Relaxed structures from a DFT study of Cu on B's site in BN (F-43m)

They can include metastable forms and reference structures, such as a clean host or a free molecule. Learned potentials proposed many of the starting structures, and made any amorphous part.

A periodic cell (B127CuN128, net moment 2 μB), relaxed in r2SCAN:
256
Lattice="-7.2192 7.2192 7.2192 7.2192 -7.2192 7.2192 7.2192 7.2192 -7.2192" pbc="T T T"
N 6.32 6.306 -4.51
B 5.416 5.409 -3.611
N 4.512 2.707 -2.708
N 6.319 4.507 -2.705
N 4.515 6.311 -2.709
B 10.829 1.803 -1.804
B 5.415 3.608 -1.805
B 9.029 3.603 -1.803
B 3.61 5.412 -1.806
B 7.233 5.395 -1.797
B 5.443 7.183 -1.783
B 3.572 9.054 -1.783
N 4.511 0.904 -0.902
N 11.729 0.901 -0.901
N 2.712 2.708 -0.908
N 6.315 2.706 -0.902
N 9.926 2.704 -0.902
N 4.513 4.509 -0.902
N 8.128 4.501 -0.896
N 2.709 6.319 -0.906
N 6.326 6.283 -0.873
N 4.517 8.128 -0.91
N 2.673 9.936 -0.873
B -0.002 0.001 0.001
B 3.608 0.005 0.004
B 1.814 1.806 -0.009
B 5.413 1.805 0
B 9.012 1.803 -0.009
B 3.612 3.61 -0.003
B 7.218 3.604 0.004
B 1.808 5.418 -0.003
B 5.417 5.401 0.012
B 3.612 7.223 -0.005
B 1.791 9.028 0.012
N 0.9 -0.901 0.906
N 4.511 -0.894 0.91
N -0.904 0.903 0.903
N 2.709 0.904 0.903
N 6.315 0.903 0.903
N 9.9 0.897 0.881
N 0.926 2.712 0.881
N 4.512 2.707 0.903
N 8.117 2.705 0.903
N 2.713 4.516 0.898
N 6.316 4.504 0.91
N 0.906 6.323 0.898
N 4.513 6.318 0.902
N -0.904 8.122 0.903
N 2.707 8.124 0.902
N 0.893 9.926 0.91
B 3.61 -1.802 1.809
B 1.808 -0.001 1.807
B 5.413 0.003 1.808
B 9.01 -0.006 1.799
B 12.626 -0.027 1.785
B 0.026 1.811 1.785
B 3.61 1.806 1.805
B 7.216 1.804 1.805
B 10.8 1.799 1.785
B 1.817 3.616 1.799
B 5.414 3.607 1.808
B 9.018 3.611 1.807
B 0.005 5.428 1.799
B 3.613 5.418 1.804
B 7.217 5.412 1.809
B -1.805 7.221 1.805
B 1.808 7.223 1.804
B 5.414 7.22 1.804
B -0.004 9.025 1.808
B 3.609 9.025 1.804
B 1.801 10.828 1.809
B 0 12.629 1.807
N 11.61 0.783 2.584
N -0.785 2.827 2.584
N 2.712 -0.906 2.709
N 6.315 -0.903 2.707
N 9.901 -0.926 2.702
N 0.912 0.898 2.71
N 4.512 0.904 2.709
N 8.117 0.901 2.706
N 2.71 2.709 2.706
N 6.315 2.706 2.709
N 9.914 2.711 2.709
N 0.925 4.536 2.702
N 4.511 4.513 2.707
N 8.114 4.516 2.709
N -0.902 6.321 2.706
N 2.712 6.323 2.707
N 6.313 6.319 2.707
N -2.707 8.123 2.709
N 0.902 8.122 2.707
N 4.512 8.123 2.706
N -0.905 9.925 2.709
N 2.708 9.924 2.707
N 0.905 11.725 2.709
B 1.825 -1.826 3.614
B 5.414 -1.806 3.609
B 9.012 -1.816 3.609
B 0.048 -0.05 3.632
B 3.611 -0.002 3.611
B 7.216 -0.001 3.609
B 10.801 -0.026 3.602
B 1.809 1.802 3.609
B 5.413 1.805 3.61
B 9.017 1.808 3.609
B 0.025 3.636 3.602
B 3.61 3.61 3.609
B 7.215 3.612 3.611
B -1.809 5.42 3.609
B 1.815 5.426 3.609
B 5.413 5.416 3.609
B -0.001 7.221 3.609
B 3.612 7.223 3.609
B -1.806 9.024 3.61
B 1.805 9.023 3.609
B 0.001 10.826 3.611
Cu -1.806 1.804 3.684
N 8.119 -4.512 4.512
N 2.721 -2.722 4.513
N 6.316 -2.708 4.512
N 9.924 -2.709 4.511
N 0.948 -0.949 4.517
N 4.513 -0.904 4.512
N 8.118 -0.903 4.511
N 2.711 0.899 4.514
N 6.315 0.903 4.511
N 9.919 0.907 4.51
N 0.907 2.703 4.51
N 4.511 2.706 4.511
N 8.115 2.711 4.514
N -0.908 4.518 4.51
N 2.708 4.513 4.511
N 6.313 4.514 4.512
N -2.712 6.322 4.514
N 0.902 6.319 4.511
N 4.511 6.318 4.512
N -0.904 8.122 4.511
N 2.707 8.122 4.512
N 0.903 9.924 4.512
N -0.734 0.733 4.629
N -2.877 2.876 4.628
B 7.217 -5.413 5.415
B 5.415 -3.611 5.415
B 9.025 -3.61 5.412
B 3.615 -1.811 5.416
B 7.218 -1.803 5.412
B 1.823 -0.015 5.422
B 5.414 0.002 5.412
B 9.021 0.002 5.414
B 0.035 1.775 5.436
B 3.61 1.803 5.415
B 7.216 1.806 5.415
B -1.836 3.646 5.436
B 1.806 3.608 5.414
B 5.412 3.607 5.412
B 9.004 3.625 5.422
B -3.626 5.433 5.422
B -0.003 5.416 5.414
B 3.609 5.412 5.412
B 7.211 5.42 5.416
B -1.807 7.221 5.415
B 1.801 7.219 5.412
B 5.412 7.22 5.415
B -3.609 9.025 5.412
B -0.003 9.023 5.412
N 8.119 -6.314 6.317
N 6.317 -4.511 6.318
N 4.514 -2.708 6.317
N 8.124 -2.703 6.312
N 2.717 -0.91 6.323
N 6.316 -0.897 6.311
N 0.935 0.892 6.346
N 4.512 0.903 6.317
N 8.118 0.904 6.317
N -0.909 2.701 6.309
N 2.709 2.705 6.317
N 6.314 2.707 6.317
N -2.718 4.545 6.346
N 0.899 4.509 6.313
N 4.51 4.506 6.311
N 8.109 4.519 6.323
N -4.521 6.328 6.323
N -0.905 6.32 6.317
N 2.702 6.313 6.312
N 6.312 6.318 6.317
N 0.895 8.121 6.311
B 5.413 -5.414 7.221
B 3.609 -3.61 7.22
B 7.225 -3.603 7.21
B 1.809 -1.81 7.224
B 5.415 -1.794 7.21
B 0.009 -0.01 7.232
B 3.614 0 7.223
B 7.218 0.004 7.217
B -1.806 1.805 7.215
B 1.817 1.801 7.231
B 5.413 1.805 7.219
B -3.621 3.62 7.232
B -0.005 3.606 7.214
B 3.608 3.606 7.217
B 7.213 3.61 7.223
B -5.421 5.419 7.224
B -1.81 5.427 7.231
B 1.8 5.41 7.216
B 5.412 5.404 7.21
B -0.005 7.219 7.217
B 3.602 7.213 7.21
N 4.511 -4.512 8.123
N 2.707 -2.709 8.125
N 6.321 -2.682 8.1
N 0.906 -0.908 8.129
N 4.513 -0.899 8.122
N -0.902 0.901 8.121
N 2.714 0.903 8.129
N -2.71 2.709 8.121
N 0.9 2.705 8.121
N 4.511 2.706 8.122
N -4.518 4.517 8.129
N -0.906 4.511 8.121
N 2.702 4.505 8.118
N 6.314 4.509 8.122
N 0.895 6.312 8.118
N 4.506 6.292 8.1
B 5.419 -3.582 9.004
B 3.607 -1.8 9.026
B 1.806 0.001 9.028
B -0.002 1.804 9.023
B 3.611 1.804 9.027
B -1.807 3.609 9.023
B 1.8 3.605 9.023
B 5.412 3.607 9.024
B -0.005 5.41 9.023
B 3.602 5.401 9.018
N 4.507 -2.696 9.929
N 2.702 -0.896 9.928
N 0.899 0.905 9.926
N -0.905 2.706 9.926
N 2.705 2.707 9.927
N -2.706 4.51 9.926
N 0.895 4.506 9.926
N 4.509 4.508 9.925
B 1.783 -1.784 10.833
B -0.008 0.006 10.83
B 3.606 0.003 10.83
B -1.806 1.805 10.829
B 1.802 1.805 10.829
B -3.604 3.603 10.83
B -0.005 3.606 10.828
B 3.608 3.608 10.828
B 3.559 -3.56 10.851
N 2.659 -2.66 11.736
N 0.887 -0.888 11.732
N -0.907 0.906 11.732
N 2.704 0.905 11.732
N -2.705 2.704 11.732
B 1.798 0.007 12.635

A periodic cell (B127CuN128, charge -1, net moment 1 μB), relaxed in r2SCAN:
256
Lattice="-7.2192 7.2192 7.2192 7.2192 -7.2192 7.2192 7.2192 7.2192 -7.2192" pbc="T T T"
B 7.221 7.213 -7.214
N 6.317 8.113 -6.308
B 5.415 7.217 -5.411
N 4.512 4.513 -4.509
N 6.315 6.315 -4.509
N 4.513 8.124 -4.512
B 3.61 3.608 -3.607
B 5.413 5.414 -3.609
B 9.021 5.414 -3.609
N 4.513 2.705 -2.706
N 2.712 4.508 -2.704
N 6.315 4.513 -2.709
N 9.913 4.513 -2.711
N 4.512 6.315 -2.709
N 8.114 6.321 -2.704
N 2.711 8.124 -2.71
B 7.219 1.808 -1.809
B 1.819 3.595 -1.796
B 5.415 3.612 -1.807
B 9.024 3.615 -1.81
B 3.609 5.412 -1.805
B 7.217 5.417 -1.805
B 5.411 7.217 -1.807
B 3.607 9.02 -1.809
N 4.516 0.9 -0.899
N 8.127 0.909 -0.91
N 2.718 2.698 -0.894
N 6.317 2.716 -0.91
N 9.93 2.712 -0.908
N 0.935 4.502 -0.874
N 4.513 4.512 -0.902
N 8.117 4.516 -0.902
N 2.709 6.313 -0.902
N 6.314 6.317 -0.902
N 4.509 8.113 -0.91
N 2.699 9.92 -0.91
B 3.616 -0.008 0.013
B 7.228 0.01 -0.007
B 1.812 1.797 0.008
B 5.421 1.815 -0.007
B 9.031 1.813 -0.007
B 12.64 1.794 0.008
B 0.009 3.599 0.008
B 3.615 3.607 0.005
B 7.221 3.616 -0.004
B 1.814 5.407 0.008
B 5.413 5.414 0
B 9.012 5.422 0.008
B 3.606 7.213 -0.004
B 7.212 7.222 0.005
B 1.795 9.016 -0.007
B 5.405 9.013 -0.008
B 3.598 10.818 -0.007
B 1.793 12.626 -0.007
N 4.517 -0.909 0.913
N 11.732 -0.902 0.903
N 2.71 0.898 0.909
N 6.326 0.936 0.875
N 9.938 0.911 0.895
N 0.908 2.7 0.911
N 4.515 2.71 0.903
N 8.129 2.72 0.895
N -0.901 4.51 0.901
N 2.715 4.511 0.911
N 6.316 4.514 0.903
N 0.899 6.312 0.9
N 4.51 6.315 0.903
N 8.112 6.318 0.911
N 2.697 8.109 0.895
N 6.312 8.118 0.903
N 0.889 9.917 0.895
N 4.501 9.892 0.874
N 2.672 11.721 0.874
N 0.898 13.532 0.903
B 7.243 -1.772 1.8
B 10.828 -1.802 1.806
B 1.804 -0.005 1.811
B 5.446 0.025 1.8
B 9.038 0.014 1.797
B 0 1.801 1.81
B 3.614 1.804 1.811
B 7.232 1.82 1.797
B 10.835 1.813 1.801
B 1.807 3.608 1.81
B 5.416 3.61 1.806
B 9.031 3.617 1.801
B -0.003 5.412 1.801
B 3.611 5.412 1.808
B 7.216 5.417 1.808
B 1.796 7.211 1.801
B 5.411 7.218 1.806
B -0.009 9.016 1.801
B 3.594 9.008 1.797
B -1.808 10.831 1.808
B 1.788 10.815 1.797
B -0.002 12.631 1.806
N 6.474 -0.745 2.593
N 8.132 -2.707 2.712
N 2.694 -0.903 2.712
N 9.932 -0.898 2.705
N 0.896 0.905 2.711
N 4.511 0.914 2.712
N 8.165 0.947 2.702
N -0.905 2.709 2.708
N 2.704 2.712 2.711
N 6.32 2.714 2.705
N 9.94 2.722 2.705
N -2.705 4.516 2.706
N 0.899 4.513 2.708
N 4.512 4.513 2.71
N 8.123 4.515 2.707
N -0.907 6.313 2.706
N 2.703 6.314 2.707
N 6.314 6.316 2.71
N -2.707 8.12 2.708
N 0.887 8.107 2.705
N 4.506 8.115 2.705
N -0.906 9.924 2.707
N 2.662 9.882 2.702
N 0.895 11.727 2.705
Cu 5.413 -1.805 3.61
B 9.025 -1.805 3.61
B -0.002 0.002 3.612
B 3.574 0.035 3.636
B 7.253 0.035 3.584
B 10.829 0.002 3.608
B -1.806 1.807 3.61
B 1.786 1.822 3.617
B 5.413 1.807 3.61
B 9.04 1.822 3.603
B -3.605 3.616 3.608
B -0.007 3.616 3.612
B 3.607 3.611 3.612
B 7.22 3.611 3.608
B -1.806 5.414 3.61
B 1.801 5.414 3.61
B 5.413 5.414 3.61
B -3.605 7.213 3.612
B -0.007 7.213 3.608
B 3.607 7.218 3.608
B -1.806 9.022 3.61
B 1.786 9.006 3.603
B 5.413 9.022 3.61
B -0.002 10.827 3.608
B 3.574 10.794 3.584
N 8.132 -0.903 4.509
N -0.906 0.905 4.513
N 2.662 0.947 4.518
N 6.315 0.914 4.509
N -2.707 2.709 4.512
N 0.887 2.722 4.515
N 4.506 2.714 4.515
N 8.123 2.712 4.51
N -4.511 4.513 4.512
N -0.907 4.516 4.514
N 2.703 4.515 4.513
N 6.314 4.513 4.51
N -2.705 6.313 4.514
N 0.899 6.316 4.512
N 4.512 6.316 4.51
N -4.499 8.107 4.515
N -0.905 8.12 4.512
N 2.704 8.116 4.51
N 6.32 8.115 4.515
N 0.896 9.924 4.51
N 4.511 9.914 4.509
N 6.474 -2.865 4.628
N 4.353 -0.744 4.628
B 5.446 -3.634 5.421
B 3.584 -1.772 5.421
B 7.243 -1.838 5.421
B 1.788 0.014 5.423
B 5.38 0.025 5.421
B 9.022 -0.005 5.409
B -0.009 1.813 5.419
B 3.594 1.82 5.423
B 7.213 1.804 5.409
B -1.809 3.612 5.419
B 1.796 3.617 5.419
B 5.411 3.61 5.414
B 9.019 3.608 5.411
B -3.609 5.412 5.419
B -0.003 5.417 5.419
B 3.611 5.417 5.412
B 7.216 5.412 5.412
B -5.408 7.211 5.419
B -1.803 7.217 5.419
B 1.807 7.22 5.411
B 5.416 7.218 5.414
B -3.603 9.016 5.419
B 3.614 9.025 5.409
N 6.326 -4.546 6.346
N 4.517 -2.701 6.307
N 2.672 -0.892 6.346
N 6.31 -0.908 6.307
N 0.889 0.911 6.325
N 4.501 0.937 6.346
N 8.116 0.898 6.311
N -0.909 2.71 6.32
N 2.697 2.72 6.325
N 6.312 2.71 6.317
N -2.711 4.51 6.319
N 0.899 4.517 6.32
N 4.51 4.514 6.317
N 8.112 4.511 6.309
N -4.511 6.312 6.32
N -0.901 6.319 6.32
N 2.715 6.318 6.309
N 6.316 6.315 6.317
N -6.309 8.109 6.325
N 4.515 8.118 6.317
B 3.616 -3.602 7.208
B 5.413 -1.805 7.207
B 3.598 0.01 7.228
B 7.21 -0.008 7.208
B 1.796 1.813 7.227
B 5.405 1.815 7.228
B -0.009 3.617 7.232
B 3.606 3.616 7.225
B 7.212 3.607 7.215
B -1.806 5.414 7.233
B 1.814 5.422 7.212
B 5.413 5.414 7.22
B 3.615 7.222 7.215
N 4.516 -4.509 8.119
N 2.709 -2.702 8.119
N 4.508 -0.9 8.12
N 2.699 0.909 8.131
N 6.311 0.9 8.119
N 0.897 2.712 8.129
N 4.509 2.716 8.13
N -0.91 4.518 8.132
N 2.709 4.516 8.123
N 6.314 4.512 8.122
N 0.935 6.327 8.094
B 5.416 -3.608 9.02
B 3.61 -1.802 9.02
B 1.8 0.001 9.029
B 5.411 -0.002 9.02
B -0.006 1.806 9.031
B 3.607 1.808 9.029
B -1.839 3.585 9.019
B 1.803 3.615 9.031
B -3.636 5.381 9.019
N -2.866 4.354 9.811
N 2.708 -0.903 9.927
N 0.904 0.897 9.93
N -0.904 2.695 9.931
N 2.711 2.705 9.93
B 1.806 -1.805 10.829
B 0 -0.001 10.831
B 1.821 1.787 10.836
B 0.033 3.575 10.855
N 0.904 -0.905 11.733
N 0.946 2.663 11.737
B 0.013 1.789 12.642

A periodic cell (B127CuN128, charge -2), relaxed in r2SCAN:
256
Lattice="-7.2192 7.2192 7.2192 7.2192 -7.2192 7.2192 7.2192 7.2192 -7.2192" pbc="T T T"
B 7.224 7.212 -7.212
N 6.319 8.109 -6.304
B 5.417 7.215 -5.41
N 4.512 4.515 -4.509
N 6.316 6.314 -4.509
N 4.514 8.122 -4.512
B 3.606 3.61 -3.605
B 5.414 5.414 -3.609
N 4.514 2.707 -2.706
N 2.711 4.508 -2.703
N 6.316 4.515 -2.71
N 9.92 4.517 -2.712
N 4.512 6.314 -2.71
N 6.314 8.122 -2.706
N 4.511 9.926 -2.709
B 7.224 1.812 -1.812
B 1.815 3.597 -1.792
B 5.417 3.614 -1.809
B 9.033 3.621 -1.816
B 3.606 5.411 -1.805
B 7.221 5.418 -1.805
B 5.411 7.215 -1.809
B 3.604 9.017 -1.812
N 2.721 2.697 -0.892
N 6.319 2.72 -0.915
N 9.933 2.715 -0.91
N 0.943 4.501 -0.861
N 4.514 4.511 -0.902
N 8.119 4.518 -0.903
N 2.708 6.311 -0.903
N 6.314 6.317 -0.902
N 4.508 8.109 -0.915
N 2.696 9.916 -0.916
B 7.231 0.013 -0.01
B 1.815 1.794 0.011
B 5.426 1.816 -0.011
B 9.034 1.816 -0.011
B 0.012 3.597 0.011
B 3.617 3.604 0.007
B 7.224 3.617 -0.007
B 1.815 5.403 0.011
B 5.414 5.414 0
B 3.604 7.212 -0.007
B 7.211 7.224 0.007
B 1.793 9.013 -0.011
B 5.402 9.013 -0.011
B 3.596 10.816 -0.01
B 1.793 12.622 -0.011
N 11.733 -0.902 0.902
N 2.714 0.895 0.91
N 6.327 0.943 0.862
N 9.94 0.913 0.892
N 0.912 2.697 0.917
N 4.517 2.709 0.903
N 8.131 2.721 0.892
N -0.899 4.508 0.907
N 2.719 4.509 0.915
N 6.317 4.514 0.902
N 0.901 6.311 0.904
N 4.511 6.315 0.902
N 8.108 6.32 0.915
N 2.696 8.108 0.892
N 6.311 8.12 0.903
N 0.888 9.916 0.892
N 4.501 9.885 0.862
N 2.666 11.72 0.862
N 0.9 13.53 0.903
B 7.227 -1.767 1.796
B 10.826 -1.801 1.806
B 1.814 -0.011 1.816
B 5.452 0.009 1.796
B 9.034 0.013 1.792
B 0.005 1.798 1.813
B 3.62 1.795 1.816
B 7.231 1.815 1.792
B 10.836 1.812 1.8
B -1.801 3.61 1.802
B 1.811 3.604 1.813
B 5.418 3.607 1.806
B 9.031 3.617 1.8
B -0.001 5.411 1.802
B 3.613 5.411 1.809
B 7.215 5.418 1.809
B 1.797 7.212 1.8
B 5.41 7.222 1.806
B -0.008 9.017 1.8
B 3.596 9.014 1.792
B -1.809 10.833 1.809
B 1.794 10.816 1.792
B 0.002 12.63 1.806
N 6.47 -0.748 2.553
N 8.127 -2.702 2.712
N 2.701 -0.907 2.712
N 9.93 -0.898 2.703
N 0.9 0.902 2.713
N 4.516 0.908 2.712
N 8.162 0.943 2.697
N -0.902 2.707 2.71
N 2.707 2.709 2.713
N 6.32 2.712 2.703
N 9.939 2.72 2.705
N -2.705 4.515 2.708
N 0.902 4.511 2.71
N 4.514 4.512 2.71
N 8.122 4.514 2.707
N -0.906 6.314 2.708
N 2.706 6.315 2.707
N 6.313 6.317 2.71
N -2.708 8.122 2.71
N 0.889 8.109 2.704
N 4.507 8.117 2.703
N -0.905 9.926 2.707
N 2.666 9.885 2.697
N 0.897 11.727 2.703
B 7.227 -3.618 3.648
B 1.812 -1.805 3.61
Cu 5.414 -1.805 3.61
B 9.015 -1.805 3.61
B 0.002 -0.001 3.614
B 3.6 0.009 3.648
B 7.227 0.009 3.572
B 10.826 -0.001 3.606
B -1.805 1.805 3.61
B 1.793 1.816 3.622
B 5.414 1.797 3.61
B 9.035 1.816 3.598
B -3.606 3.614 3.607
B -0.005 3.614 3.613
B 3.61 3.607 3.614
B 7.218 3.607 3.606
B -1.805 5.414 3.61
B 1.804 5.414 3.61
B 5.414 5.414 3.61
B -3.606 7.215 3.613
B -0.005 7.215 3.607
B 3.61 7.222 3.606
B -1.805 9.024 3.61
B 1.793 9.013 3.598
B 0.002 10.829 3.606
B 3.6 10.82 3.572
N 0.897 -0.898 4.516
N 8.127 -0.907 4.507
N 2.666 0.943 4.523
N 6.311 0.908 4.507
N 9.928 0.902 4.507
N 0.889 2.72 4.515
N 4.507 2.712 4.516
N 8.12 2.709 4.507
N -0.906 4.515 4.512
N 2.706 4.514 4.513
N 6.313 4.512 4.509
N 9.925 4.511 4.51
N -2.705 6.314 4.512
N 0.902 6.317 4.51
N 4.514 6.317 4.509
N 8.122 6.315 4.513
N -4.5 8.109 4.515
N -0.902 8.122 4.51
N 2.707 8.12 4.507
N 0.9 9.927 4.507
N 4.516 9.92 4.507
N 6.47 -2.861 4.666
N 4.357 -0.748 4.666
B 7.231 -5.425 5.427
B 5.452 -3.618 5.423
B 3.6 -1.767 5.423
B 7.227 -1.843 5.423
B 1.794 0.013 5.427
B 5.376 0.009 5.423
B 9.014 -0.011 5.404
B -0.008 1.812 5.42
B 3.596 1.815 5.427
B 7.208 1.795 5.404
B -1.809 3.61 5.417
B 1.797 3.617 5.42
B 5.41 3.607 5.414
B 9.016 3.604 5.407
B -3.609 5.411 5.417
B -0.001 5.418 5.417
B 3.613 5.418 5.411
B 7.215 5.411 5.411
B -5.408 7.212 5.42
B -1.801 7.219 5.417
B 1.811 7.224 5.407
B 5.418 7.222 5.414
B -3.603 9.017 5.42
B 3.62 9.033 5.404
N 4.516 -2.702 6.323
N 6.311 -0.907 6.323
N 0.888 0.913 6.327
N 8.114 0.895 6.31
N -0.909 2.708 6.315
N 2.696 2.721 6.327
N 6.311 2.709 6.316
N -2.712 4.508 6.313
N 0.901 4.518 6.315
N 4.511 4.514 6.318
N 8.108 4.509 6.304
N -4.512 6.311 6.315
N -0.899 6.321 6.313
N 2.719 6.32 6.304
N 6.317 6.315 6.318
N -6.307 8.108 6.327
N -2.702 8.121 6.315
N 0.912 8.132 6.303
N 4.517 8.12 6.316
N 6.327 -4.553 6.358
N 2.666 -0.892 6.358
N 4.501 0.943 6.358
B 5.426 -5.425 7.231
B 3.62 -3.599 7.21
B 1.793 -1.793 7.23
B 5.414 -1.805 7.211
B 3.596 0.013 7.23
B 7.208 -0.011 7.21
B 1.793 1.816 7.23
B 5.402 1.816 7.231
B -0.012 3.621 7.229
B 3.604 3.617 7.227
B 7.211 3.604 7.212
B -1.805 5.414 7.228
B 1.815 5.426 7.208
B 5.414 5.414 7.219
B -3.599 7.208 7.229
B 3.617 7.224 7.212
N 4.517 -4.511 8.124
N 2.707 -2.701 8.124
N 4.507 -0.898 8.126
N 2.696 0.913 8.136
N 6.311 0.902 8.124
N 0.894 2.715 8.129
N 4.508 2.72 8.135
N -0.908 4.517 8.116
N 2.708 4.518 8.123
N 6.314 4.511 8.121
N -2.703 6.312 8.116
N 0.943 6.328 8.081
B 3.61 -1.801 9.022
B 1.797 0.005 9.032
B 5.41 -0.001 9.022
B -0.012 1.814 9.035
B 3.604 1.812 9.032
B -1.843 3.601 9.016
B 1.795 3.621 9.035
B -3.619 5.376 9.016
N -2.862 4.358 9.773
N 2.706 -0.902 9.929
N 0.901 0.901 9.932
N -0.908 2.701 9.932
N 2.708 2.708 9.932
B 1.804 -1.805 10.829
B -0.001 0.003 10.833
B -1.805 1.813 10.829
B 1.815 1.794 10.841
N -0.899 0.898 11.736
N 0.943 2.666 11.742
